Relaxed point defects in MoS2 (P63/mmc)

Each is one defect in a periodic cell, named by the atoms that it adds and removes. Nearby atoms may have rearranged, and its site needn't be the most stable one. Unless it was free, the lattice is the bulk crystal's, which may come from another functional.

One interstitial H atom (HMo18S36, atomic moments summing to 0.8 μB), loosely relaxed in r2SCAN+rVV10:
55
Lattice="9.5191 0 0 4.7595 8.2437 0 0 0 12.4333" pbc="T T T"
H 4.736 7.487 0.44
S 7.923 0.946 1.547
S 9.515 3.674 1.549
S 7.935 6.418 1.542
S 11.093 6.416 1.543
S 4.748 6.525 1.45
S 1.593 0.948 1.552
S 4.757 0.934 1.555
S 3.181 3.68 1.567
S 6.333 3.675 1.564
Mo 3.166 1.839 3.114
Mo 6.342 1.837 3.116
Mo 9.512 1.841 3.106
Mo 7.924 4.586 3.101
Mo 11.097 4.586 3.102
Mo 6.339 7.347 3.082
Mo 9.51 7.335 3.097
Mo 12.68 7.348 3.084
Mo 4.756 4.545 3.168
S 4.756 6.426 4.632
S 7.925 6.423 4.647
S 11.103 6.422 4.648
S 1.579 0.917 4.659
S 4.757 0.917 4.663
S 7.933 0.918 4.659
S 3.152 3.663 4.683
S 6.359 3.658 4.683
S 9.514 3.675 4.658
S 3.178 1.848 7.755
S 6.349 1.848 7.755
S 9.523 1.848 7.754
S 4.764 4.595 7.754
S 7.938 4.593 7.755
S 11.108 4.593 7.755
S 6.352 7.342 7.753
S 9.523 7.343 7.751
S 12.694 7.342 7.753
Mo 1.594 0.936 9.307
Mo 4.767 0.933 9.309
Mo 7.94 0.936 9.307
Mo 3.18 3.683 9.31
Mo 6.354 3.683 9.31
Mo 9.527 3.681 9.31
Mo 4.767 6.43 9.306
Mo 7.944 6.427 9.306
Mo 11.109 6.427 9.306
S 3.178 1.847 10.863
S 6.35 1.847 10.863
S 9.524 1.844 10.863
S 4.764 4.595 10.863
S 7.937 4.594 10.865
S 11.109 4.594 10.865
S 6.356 7.344 10.853
S 9.523 7.341 10.863
S 12.69 7.344 10.853
